Relaxed structures from a DFT study of an O vacancy near the interface of SiO2 on GaN(1-100)

They can include metastable forms and reference structures, such as a clean host or a free molecule. Learned potentials proposed many of the starting structures, and made any amorphous part.

A periodic cell (Ga80H4N80O69Si35, charge +2), relaxed in r2SCAN:
268
Lattice="12.7344 0 0 0 10.3688 0 -0.7418 0.9081 25.2844" pbc="T T T"
N 10.944 4.736 0.387
Ga 10.957 2.78 0.626
N 7.754 4.583 0.642
N 4.608 4.848 0.581
Ga 1.439 2.824 0.735
Ga 4.617 2.863 0.734
N 1.438 4.763 0.677
Ga 10.982 7.916 0.727
Ga 1.452 8.047 0.731
Ga 7.789 7.979 0.695
N 10.915 9.882 0.708
N 1.45 10.063 0.664
N 7.78 9.966 0.829
Ga 7.786 2.674 0.861
Ga 4.62 8.031 0.914
N 4.664 9.981 0.862
Ga 9.366 5.35 1.536
Ga 12.525 5.422 1.497
Ga 12.557 0.272 1.623
N 12.546 2.212 1.599
Ga 6.217 5.391 1.637
Ga 3.018 5.466 1.616
N 9.38 7.303 1.635
N 12.606 7.378 1.622
Ga 3.033 0.3 1.742
N 3.028 2.241 1.676
N 6.158 2.194 1.744
N 9.441 2.159 1.695
N 6.24 7.341 1.706
N 2.985 7.411 1.732
Ga 9.374 0.225 1.752
Ga 6.218 0.259 1.823
N 3.008 4.804 3.438
N 9.382 4.769 3.398
N 12.539 4.793 3.357
N 12.56 9.967 3.428
Ga 9.398 2.822 3.518
Ga 12.544 2.839 3.461
Ga 3.009 2.855 3.521
N 6.189 4.782 3.467
Ga 9.382 7.962 3.492
Ga 12.571 8.002 3.482
N 9.383 9.923 3.523
N 2.999 9.978 3.517
Ga 6.187 2.836 3.564
Ga 2.99 8.018 3.563
Ga 6.214 7.984 3.553
N 6.199 9.941 3.583
Ga 10.983 0.224 4.421
Ga 1.394 0.252 4.42
N 1.396 2.205 4.384
N 4.587 2.192 4.433
N 7.802 2.179 4.421
N 10.984 2.179 4.409
Ga 1.39 5.426 4.364
Ga 4.591 5.431 4.408
Ga 7.801 5.407 4.392
Ga 10.971 5.416 4.361
N 1.396 7.376 4.437
N 4.595 7.378 4.437
N 7.806 7.352 4.435
N 10.987 7.365 4.398
Ga 4.59 0.241 4.468
Ga 7.803 0.224 4.472
Ga 1.391 2.833 6.242
N 1.387 4.785 6.197
N 4.586 4.785 6.23
N 7.79 4.775 6.22
N 10.961 4.78 6.197
N 1.395 9.967 6.233
N 10.972 9.956 6.239
Ga 4.587 2.833 6.272
Ga 7.792 2.823 6.269
Ga 10.963 2.826 6.254
Ga 1.399 8.012 6.286
Ga 4.581 8.01 6.292
Ga 7.788 8.001 6.283
Ga 10.98 8.002 6.262
N 4.577 9.96 6.27
N 7.786 9.953 6.277
N 2.982 2.189 7.143
Ga 2.979 5.424 7.147
N -0.191 2.187 7.162
N 6.191 2.186 7.153
N 9.38 2.186 7.181
Ga -0.196 5.42 7.163
Ga 6.192 5.418 7.152
Ga 9.381 5.413 7.164
N -0.176 7.371 7.214
N 2.985 7.376 7.207
N 6.179 7.368 7.174
N 9.391 7.364 7.167
Ga -0.183 10.601 7.183
Ga 2.98 10.604 7.179
Ga 6.178 10.601 7.176
Ga 9.384 10.6 7.18
Ga -0.207 2.83 9.003
Ga 2.977 2.828 8.979
Ga 6.187 2.833 8.993
Ga 9.367 2.829 9.035
N -0.209 4.785 8.996
N 2.968 4.785 8.97
N 6.188 4.784 8.977
N 9.373 4.778 8.996
Ga 6.16 8.011 9.021
Ga 9.387 8.011 9.006
N -0.191 9.958 9.002
N 2.972 9.962 8.995
N 6.162 9.959 8.988
N 9.37 9.966 9
Ga -0.165 8.01 9.077
Ga 2.973 8.017 9.073
N 1.386 2.169 9.876
N 4.585 2.175 9.856
N 7.762 2.204 9.944
Ga 1.382 5.444 9.916
Ga 4.578 5.435 9.867
Ga 7.782 5.403 9.928
N 7.778 7.356 9.867
Ga 4.566 10.585 9.918
Ga 7.753 10.619 9.888
Ga 10.961 10.609 9.928
N 10.955 2.2 9.966
Ga 10.943 5.405 9.97
N 4.567 7.384 9.983
N 10.965 7.359 9.958
Ga 1.395 10.573 9.951
N 1.416 7.39 10.082
Ga 4.569 2.843 11.655
Ga 1.385 2.857 11.665
N 1.358 4.817 11.722
N 4.58 4.796 11.659
Ga 7.771 8.036 11.656
N 4.534 9.953 11.733
N 7.727 9.979 11.683
N 10.957 9.959 11.736
Ga 7.734 2.835 11.804
Ga 10.961 2.846 11.82
N 7.789 4.776 11.771
N 10.908 4.793 11.827
Ga 10.956 8.01 11.777
N 1.394 9.93 11.77
Ga 4.576 8.019 11.857
Ga 1.416 8.008 12.021
N 2.974 2.232 12.53
Ga 2.995 5.396 12.619
Ga 6.158 5.384 12.64
N 6.247 7.338 12.627
Ga 9.331 10.583 12.608
N -0.146 2.149 12.687
N 6.112 2.14 12.696
N 9.346 2.149 12.661
N 9.318 7.432 12.653
Ga 6.138 10.545 12.672
Ga -0.192 10.551 12.711
Ga 2.97 10.62 12.729
Ga -0.208 5.368 12.766
Ga 9.321 5.455 12.795
N -0.245 7.322 12.894
N 3.087 7.334 13.098
H 9.341 2.424 13.646
O 2.97 4.466 14.142
Si 2.963 2.88 14.172
O 6.019 4.42 14.168
O 6.062 9.55 14.203
O 9.175 9.778 14.206
H 2.873 10.323 14.208
Si 0.101 2.785 14.318
Si 5.81 2.844 14.294
O -0.181 4.36 14.288
Si 6.353 7.979 14.277
Si 9.212 8.181 14.268
O -0.24 9.616 14.277
Si 12.144 8.072 14.49
O 9.219 5.127 14.582
O 1.587 2.362 14.844
O 4.341 2.351 14.822
Si 3.588 7.405 14.874
O 7.814 7.635 14.914
O 10.606 7.736 14.943
O 5.186 7.096 14.973
O 11.84 1.937 15.248
O 6.783 2.183 15.373
O 3.517 8.87 15.607
O 0.195 7.364 15.705
O 2.861 6.371 15.891
Si 9.177 4.76 16.139
O 10.163 3.51 16.363
Si 11.223 2.372 16.66
O 7.755 4.203 16.658
Si 7.102 2.755 16.848
O 9.526 5.905 17.237
Si 3.802 9.179 17.173
O 10.543 1.05 17.298
Si 0.071 7.62 17.305
O 7.929 1.494 17.411
Si 2.738 6.419 17.516
O 0.333 9.205 17.494
O 2.723 10.297 17.631
O -0.43 2.97 17.698
O 5.229 9.75 17.718
O 5.923 3.037 17.913
O 1.2 6.661 17.95
O 3.597 7.746 17.951
O 11.433 7.349 18.082
Si 9.247 1.212 18.235
O 3.228 5.084 18.294
Si 1.347 10.017 18.424
Si 10.079 6.638 18.548
O 0.719 0.991 18.983
Si 0.186 2.49 19.104
O 8.987 7.685 19.133
O 9.098 10.247 19.098
O 9.472 2.538 19.162
Si 5.566 9.965 19.3
Si 5.56 2.652 19.43
O 1.387 3.486 19.425
O 3.954 2.8 19.487
Si 2.89 4.016 19.478
O 5.966 1.11 19.706
O 6.808 9.022 19.727
O 1.678 9.069 19.692
Si 8.407 8.998 19.813
O 10.403 5.739 19.88
O 4.278 9.574 20.2
O 11.828 2.471 20.314
Si 10.242 2.548 20.573
O 6.34 3.551 20.574
Si 2.959 8.753 20.585
O 3.225 7.192 20.701
O 3.042 4.654 20.952
O 8.06 5.601 21.07
O 5.393 5.895 21.247
O 9.558 1.303 21.35
Si 9.663 5.35 21.266
Si 6.645 4.889 21.447
O 8.803 9.144 21.445
O 9.877 3.78 21.512
Si 3.793 5.939 21.504
O 2.499 9.217 22.067
Si 9.31 10.416 22.252
O 10.34 6.01 22.619
O 6.765 4.685 23.079
O 3.393 6 23.086
O 0.426 10.784 23.128
Si 1.585 9.607 23.255
O 10.565 10.418 23.288
O 8.322 10.967 23.646
O 5.451 11.019 23.862
O 8.298 6.658 23.957
O 2.565 10.965 23.957
Si 9.909 6.551 24.088
O 5.671 6.803 24.071
Si 6.943 5.846 24.194
Si 4.083 6.701 24.349
O 1.014 8.515 24.256
Si 9.963 1.048 24.413
Si 0.972 1.322 24.356
O 10.204 2.607 24.389
O 0.798 2.882 24.374
O 10.493 7.998 24.402
Si 6.905 1.111 24.481
Si 4.044 1.17 24.535
O 3.918 2.753 24.492
O 3.65 8.228 24.544
H 7.075 8.736 24.458
O 7.09 2.673 24.562
H 0.739 5.986 24.989

A periodic cell (Ga80H4N80O69Si35, charge +1, net moment 1 μB), relaxed in r2SCAN:
268
Lattice="12.7344 0 0 0 10.3688 0 -0.7418 0.9081 25.2844" pbc="T T T"
N 10.898 4.714 0.421
Ga 10.874 2.747 0.61
N 4.569 4.824 0.58
N 1.37 10.031 0.644
Ga 1.363 2.793 0.713
Ga 4.553 2.843 0.749
N 7.724 4.599 0.685
N 1.385 4.74 0.671
Ga 10.928 7.942 0.66
Ga 1.393 8.024 0.714
Ga 7.731 7.998 0.713
N 10.815 9.895 0.66
Ga 7.699 2.686 0.922
Ga 4.569 8.017 0.913
N 4.58 9.969 0.899
N 7.661 9.969 0.917
Ga 12.47 5.413 1.491
Ga 12.442 0.244 1.562
N 12.475 2.19 1.588
Ga 2.97 5.449 1.602
Ga 9.335 5.36 1.553
N 9.344 7.309 1.628
N 12.542 7.371 1.606
Ga 9.309 0.202 1.739
Ga 2.943 0.284 1.737
N 9.363 2.147 1.71
N 2.945 2.226 1.68
Ga 6.171 5.389 1.651
N 6.179 7.333 1.726
N 2.929 7.393 1.727
N 6.062 2.203 1.806
Ga 6.128 0.265 1.869
Ga 12.487 2.823 3.439
N 2.964 4.796 3.436
N 9.337 4.766 3.417
N 12.494 4.782 3.358
N 12.498 9.963 3.405
Ga 2.946 2.845 3.516
Ga 9.342 2.815 3.518
N 6.141 4.784 3.489
Ga 9.341 7.964 3.479
Ga 12.516 8 3.459
N 9.328 9.921 3.534
N 2.935 9.969 3.521
Ga 6.119 2.84 3.6
Ga 2.937 8.009 3.554
Ga 6.16 7.983 3.561
N 6.129 9.936 3.627
Ga 1.326 0.244 4.403
Ga 10.931 0.218 4.408
N 1.335 2.198 4.384
N 7.746 2.178 4.437
N 10.932 2.175 4.41
Ga 1.343 5.42 4.354
Ga 4.541 5.43 4.412
Ga 7.757 5.409 4.398
Ga 10.929 5.411 4.36
N 1.342 7.37 4.432
N 4.538 7.375 4.448
N 7.763 7.353 4.437
N 10.943 7.36 4.398
Ga 4.52 0.237 4.48
Ga 7.751 0.22 4.474
N 4.515 2.188 4.457
Ga 1.348 2.829 6.232
Ga 10.921 2.824 6.245
N 1.354 4.783 6.195
N 4.55 4.785 6.241
N 7.751 4.775 6.232
N 10.925 4.778 6.203
N 1.351 9.965 6.229
N 10.933 9.954 6.237
Ga 4.539 2.832 6.282
Ga 7.749 2.823 6.272
Ga 1.358 8.01 6.275
Ga 4.539 8.008 6.294
Ga 7.752 8.001 6.279
Ga 10.942 8.001 6.252
N 4.531 9.958 6.287
N 7.745 9.952 6.287
N 2.936 2.187 7.148
Ga 2.942 5.424 7.147
N 6.149 2.187 7.165
N 9.338 2.185 7.183
N 12.502 2.185 7.156
Ga 6.157 5.418 7.161
Ga 9.344 5.413 7.163
Ga 12.506 5.419 7.154
N 2.942 7.376 7.211
N 6.142 7.368 7.18
N 9.356 7.364 7.169
N 12.521 7.37 7.212
Ga 2.934 10.603 7.179
Ga 6.138 10.6 7.178
Ga 9.347 10.599 7.176
Ga 12.51 10.599 7.174
Ga -0.236 2.83 8.987
Ga 2.951 2.83 8.975
Ga 6.158 2.834 8.999
Ga 9.331 2.829 9.028
N -0.229 4.786 8.989
N 2.948 4.787 8.973
N 6.165 4.786 8.995
N 9.345 4.778 9
Ga 6.137 8.01 9.023
Ga 9.363 8.011 9.003
N -0.217 9.959 8.998
N 2.946 9.963 9
N 6.137 9.959 8.994
N 9.343 9.966 9.001
Ga -0.19 8.012 9.069
Ga 2.948 8.019 9.072
N 1.359 2.171 9.858
N 4.557 2.178 9.865
N 10.922 2.196 9.943
Ga 1.362 5.45 9.909
Ga 4.552 5.435 9.879
Ga 7.762 5.402 9.946
N 7.758 7.354 9.873
Ga 1.368 10.576 9.943
Ga 4.542 10.588 9.919
Ga 7.729 10.621 9.889
Ga 10.936 10.606 9.921
N 7.732 2.208 9.958
Ga 10.924 5.409 9.954
N 4.543 7.384 9.987
N 10.945 7.362 9.958
N 1.391 7.393 10.082
Ga 1.371 2.868 11.635
Ga 4.55 2.843 11.665
N 1.354 4.828 11.713
N 4.562 4.799 11.678
Ga 7.77 8.034 11.659
N 4.525 9.954 11.737
N 7.716 9.979 11.685
N 10.943 9.955 11.734
Ga 7.709 2.833 11.823
Ga 10.935 2.848 11.782
N 7.786 4.776 11.807
N 10.906 4.795 11.8
Ga 10.954 8.008 11.781
N 1.378 9.929 11.761
Ga 4.571 8.02 11.854
Ga 1.405 8.01 12.018
N 2.946 2.227 12.513
N -0.169 2.148 12.611
Ga 2.978 5.4 12.647
N 6.246 7.335 12.624
Ga 9.32 10.583 12.606
N 6.085 2.14 12.725
N 9.334 2.148 12.65
Ga -0.217 5.374 12.75
Ga 6.143 5.379 12.66
N 9.322 7.428 12.66
Ga -0.205 10.549 12.699
Ga 6.128 10.546 12.676
Ga 2.951 10.617 12.719
Ga 9.349 5.449 12.807
N -0.246 7.327 12.911
N 3.093 7.352 13.102
H 9.365 2.421 13.635
Si 0.041 2.771 14.237
Si 2.892 2.857 14.16
O 2.886 4.445 14.154
O 5.975 4.412 14.189
O 6.094 9.546 14.204
O 9.162 9.778 14.204
H 2.854 10.305 14.195
Si 5.749 2.838 14.33
O -0.167 4.354 14.252
Si 6.374 7.973 14.271
Si 9.224 8.183 14.272
O -0.222 9.625 14.278
Si 12.159 8.083 14.519
O 9.554 5.09 14.583
O 1.505 2.292 14.777
O 4.268 2.343 14.822
Si 3.619 7.462 14.869
O 7.833 7.6 14.903
O 5.206 7.099 14.968
O 10.617 7.767 14.96
O 11.64 1.967 15.059
O 6.674 2.162 15.436
O 3.605 8.921 15.621
O 0.203 7.39 15.749
O 2.882 6.426 15.864
Si 9.412 4.774 16.151
O 7.949 4.173 16.423
Si 11.411 2.369 16.602
O 10.447 3.633 16.642
Si 7.309 2.76 16.788
O 8.284 1.542 17.137
O 0.098 2.775 17.244
Si 3.902 9.211 17.197
O 9.6 5.941 17.259
O 10.831 1.117 17.433
Si 0.151 7.602 17.365
Si 2.842 6.444 17.493
O 0.438 9.182 17.572
O 2.82 10.324 17.666
O 5.345 9.712 17.77
O 3.671 7.774 17.942
O 6.359 3.086 18.041
O 1.303 6.624 17.955
Si 9.402 1.146 18.189
O 3.484 5.146 18.21
O 11.543 7.295 18.179
Si 1.454 10.023 18.484
Si 10.176 6.569 18.625
Si 0.469 2.548 18.797
O 9.117 10.068 18.767
O 0.822 1.001 19.061
O 1.698 3.482 19.133
O 9.061 7.567 19.212
O 9.424 2.296 19.335
Si 3.164 4.028 19.349
O 4.214 2.81 19.354
Si 5.721 9.902 19.357
Si 5.809 2.606 19.467
O 6.156 1.051 19.684
O 11.978 2.992 19.734
O 1.819 9.068 19.733
O 6.956 8.973 19.829
Si 8.575 8.969 19.796
O 10.505 5.617 19.923
O 4.411 9.572 20.256
Si 10.623 2.463 20.413
Si 3.094 8.739 20.633
O 6.439 3.424 20.73
O 3.398 7.18 20.702
O 3.212 4.626 20.847
O 10.915 0.995 20.988
O 8.212 5.371 21.114
Si 9.81 5.126 21.308
O 5.54 5.828 21.268
O 9.223 9.293 21.263
O 10.135 3.55 21.498
Si 6.763 4.791 21.53
Si 3.933 5.896 21.485
Si 10.625 9.985 21.781
O 2.585 9.158 22.111
O 10.373 5.817 22.702
O 3.454 5.939 23.048
O 0.434 10.724 23.065
O 6.845 4.665 23.158
Si 1.608 9.562 23.252
O 10.555 10.488 23.33
O 8.177 11.075 23.846
O 5.359 10.975 23.916
O 8.306 6.672 23.979
O 2.513 10.921 23.982
Si 9.913 6.496 24.107
O 5.663 6.777 24.082
Si 6.957 5.856 24.239
O 0.999 8.482 24.245
Si 9.713 1.059 24.305
Si 0.895 1.271 24.331
Si 4.075 6.66 24.343
O 10.046 2.626 24.38
O 0.71 2.831 24.354
O 10.54 7.936 24.384
O 3.78 2.73 24.515
O 3.619 8.179 24.55
H 7.004 8.729 24.486
Si 6.797 1.135 24.559
Si 3.974 1.154 24.569
O 6.726 2.711 24.659
H 0.681 5.974 24.986

A periodic cell (Ga80H4N80O69Si35), relaxed in r2SCAN:
268
Lattice="12.7344 0 0 0 10.3688 0 -0.7418 0.9081 25.2844" pbc="T T T"
N 10.872 4.724 0.416
Ga 10.887 2.751 0.598
N 4.552 4.858 0.638
Ga 10.908 7.96 0.646
Ga 1.358 8.077 0.567
N 1.442 10.069 0.583
Ga 1.39 2.823 0.704
N 7.691 4.631 0.7
N 1.375 4.774 0.674
Ga 7.718 8.037 0.691
N 10.829 9.914 0.654
Ga 4.573 2.9 0.807
Ga 4.521 8.075 0.788
N 4.601 10.03 0.822
Ga 7.713 2.719 0.948
N 7.679 10.006 0.902
Ga 12.501 0.261 1.494
Ga 9.317 5.383 1.548
Ga 12.46 5.449 1.471
N 12.493 2.211 1.577
Ga 2.945 5.506 1.597
N 9.32 7.331 1.626
N 12.528 7.401 1.578
Ga 9.326 0.232 1.728
Ga 2.964 0.301 1.688
N 9.387 2.176 1.729
N 2.967 2.252 1.695
Ga 6.15 5.446 1.657
N 2.885 7.448 1.654
N 6.133 7.39 1.677
Ga 6.127 0.283 1.836
N 6.093 2.223 1.836
N 12.487 4.806 3.349
Ga 12.493 2.843 3.418
N 2.952 4.831 3.436
N 9.33 4.793 3.42
Ga 12.514 8.027 3.418
N 12.512 9.991 3.373
Ga 9.355 2.84 3.524
Ga 2.951 2.874 3.51
N 6.135 4.819 3.497
Ga 2.918 8.044 3.491
Ga 6.137 8.017 3.518
Ga 9.332 7.989 3.465
N 9.333 9.946 3.529
N 2.947 10.001 3.496
Ga 6.132 2.869 3.61
N 6.13 9.966 3.61
Ga 1.333 5.447 4.342
Ga 10.929 5.437 4.348
Ga 10.947 0.24 4.381
Ga 1.335 0.268 4.372
N 1.339 2.224 4.383
N 10.945 2.197 4.414
Ga 7.751 5.439 4.393
Ga 4.529 5.461 4.403
N 1.336 7.399 4.41
N 4.517 7.406 4.418
N 7.742 7.383 4.419
N 10.941 7.387 4.387
Ga 7.752 0.244 4.456
Ga 4.521 0.264 4.458
N 4.521 2.219 4.463
N 7.758 2.203 4.451
Ga 10.927 2.844 6.24
Ga 1.347 2.851 6.223
N 1.348 4.807 6.194
N 4.543 4.811 6.241
N 7.747 4.8 6.235
N 10.923 4.801 6.201
Ga 1.355 8.033 6.249
Ga 10.941 8.023 6.233
N 1.353 9.989 6.214
N 10.937 9.977 6.224
Ga 7.752 2.846 6.275
Ga 4.538 2.857 6.279
Ga 4.528 8.033 6.264
Ga 7.742 8.024 6.258
N 4.529 9.983 6.275
N 7.744 9.976 6.279
Ga 2.935 5.447 7.142
N 2.935 2.209 7.151
N 6.148 2.209 7.169
N 9.343 2.205 7.186
N 12.505 2.205 7.161
Ga 6.15 5.441 7.154
Ga 9.343 5.434 7.156
Ga 12.503 5.44 7.151
N 2.936 7.399 7.202
N 6.131 7.391 7.167
N 9.351 7.386 7.156
N 12.52 7.392 7.205
Ga 2.932 10.623 7.165
Ga 6.135 10.62 7.165
Ga 9.35 10.618 7.159
Ga 12.514 10.618 7.161
Ga -0.236 2.846 8.987
Ga 2.947 2.848 8.974
Ga 9.332 2.844 9.026
Ga 6.154 2.851 8.998
N -0.233 4.803 8.995
N 2.941 4.806 8.975
N 6.158 4.804 8.995
N 9.342 4.795 8.999
Ga 6.129 8.027 9.008
Ga 9.359 8.027 8.987
N -0.216 9.976 8.994
N 2.943 9.981 8.995
N 6.132 9.976 8.987
N 9.343 9.982 8.992
Ga -0.192 8.027 9.059
Ga 2.943 8.036 9.06
N 1.358 2.187 9.868
N 4.553 2.195 9.871
N 10.922 2.209 9.947
Ga 4.546 5.449 9.882
Ga 7.757 5.416 9.939
Ga 1.358 5.464 9.915
N 7.753 7.368 9.86
Ga 1.367 10.591 9.943
Ga 4.538 10.604 9.913
Ga 7.727 10.633 9.877
Ga 10.935 10.618 9.915
N 7.729 2.22 9.956
Ga 10.918 5.422 9.956
N 4.537 7.4 9.983
N 10.941 7.376 9.953
N 1.388 7.409 10.084
Ga 1.37 2.876 11.646
Ga 7.766 8.041 11.646
Ga 4.544 2.852 11.672
N 1.353 4.84 11.726
N 4.551 4.811 11.686
N 4.522 9.967 11.733
N 7.714 9.986 11.676
N 10.939 9.96 11.731
Ga 7.705 2.841 11.819
Ga 10.932 2.856 11.785
N 7.778 4.783 11.801
N 10.897 4.803 11.81
Ga 4.566 8.032 11.85
Ga 10.948 8.011 11.776
N 1.377 9.941 11.768
Ga 1.403 8.021 12.022
N 2.943 2.231 12.53
N -0.172 2.153 12.62
N 9.329 2.155 12.65
N 6.244 7.34 12.61
Ga 9.316 10.591 12.598
N 6.084 2.145 12.73
Ga 2.975 5.423 12.666
Ga 6.138 5.384 12.659
N 9.313 7.427 12.655
Ga -0.212 10.552 12.703
Ga 2.952 10.619 12.73
Ga 6.126 10.552 12.67
Ga -0.223 5.374 12.759
Ga 9.332 5.444 12.82
N -0.252 7.327 12.912
N 3.096 7.381 13.119
H 9.355 2.429 13.635
Si 2.89 2.869 14.173
O 5.994 4.413 14.191
O 2.88 4.457 14.167
O 6.088 9.54 14.193
O 9.155 9.782 14.197
H 2.883 10.275 14.207
Si 0.027 2.765 14.253
Si 5.758 2.841 14.338
O -0.201 4.347 14.264
Si 6.369 7.967 14.258
Si 9.21 8.187 14.261
O -0.232 9.618 14.279
Si 12.142 8.077 14.52
O 9.444 5.03 14.599
O 1.5 2.306 14.791
O 4.271 2.361 14.831
O 5.211 7.068 14.945
Si 3.638 7.492 14.901
O 7.824 7.602 14.897
O 10.596 7.757 14.948
O 11.638 1.926 15.059
O 6.68 2.156 15.441
O 3.726 8.918 15.716
O 0.154 7.372 15.76
O 2.843 6.463 15.854
Si 9.352 4.716 16.175
Si 11.36 2.295 16.605
O 10.378 3.545 16.613
O 7.896 4.139 16.55
Si 7.266 2.699 16.843
O 8.243 1.478 17.177
O 0.034 2.716 17.261
O 9.622 5.892 17.252
Si 3.936 9.156 17.327
O 10.774 1.038 17.428
Si 0.099 7.598 17.377
Si 2.785 6.418 17.486
O 0.423 9.179 17.541
O 2.841 10.305 17.671
O 1.243 6.596 17.944
O 3.644 7.697 17.99
O 6.274 2.934 18.079
O 3.419 5.09 18.149
O 5.322 9.595 18.075
Si 9.364 1.083 18.229
O 11.484 7.323 18.208
Si 1.461 9.996 18.461
Si 10.119 6.557 18.634
Si 0.435 2.506 18.811
O 9.049 10.034 18.854
O 0.829 0.966 19.064
O 1.638 3.478 19.122
O 8.932 7.521 19.155
Si 3.101 4.031 19.343
O 9.42 2.237 19.364
O 4.133 2.802 19.399
Si 5.72 2.558 19.54
O 1.839 8.981 19.636
Si 5.649 9.84 19.678
O 11.953 2.942 19.758
O 6.032 1.025 19.894
O 10.436 5.613 19.94
Si 8.612 8.906 19.906
O 6.992 9.02 20.155
Si 10.616 2.388 20.453
O 4.297 9.557 20.567
O 6.361 3.448 20.74
O 3.128 4.703 20.802
Si 2.865 8.804 20.855
O 10.944 0.908 20.983
O 3.253 7.264 20.998
O 8.159 5.329 21.166
O 5.466 5.867 21.216
O 9.598 9.038 21.219
Si 9.762 5.083 21.328
O 10.109 3.506 21.5
Si 6.67 4.816 21.54
Si 3.868 5.907 21.542
Si 10.873 9.894 21.846
O 1.901 9.228 22.079
O 10.341 5.784 22.709
Si 0.402 9.405 22.721
O 3.487 5.77 23.123
O 0.276 11.015 23.072
O 6.654 4.702 23.164
O 10.521 10.433 23.336
O 2.614 0.907 23.835
O 8.198 11.07 23.822
O 8.246 6.609 23.933
O 5.414 11.098 23.885
Si 9.851 6.48 24.101
O 5.607 6.852 24.144
O 0.421 8.538 24.096
Si 9.732 1.058 24.29
Si 1.088 1.345 24.25
Si 6.87 5.872 24.253
O 10.081 2.623 24.367
O 0.817 2.914 24.377
Si 4.015 6.633 24.372
O 10.402 7.945 24.363
Si 6.847 1.196 24.544
Si 4.013 1.323 24.498
O 4.059 2.918 24.548
O 3.427 8.109 24.504
H 7.039 8.749 24.468
O 6.942 2.77 24.664
H 0.666 6.002 24.986
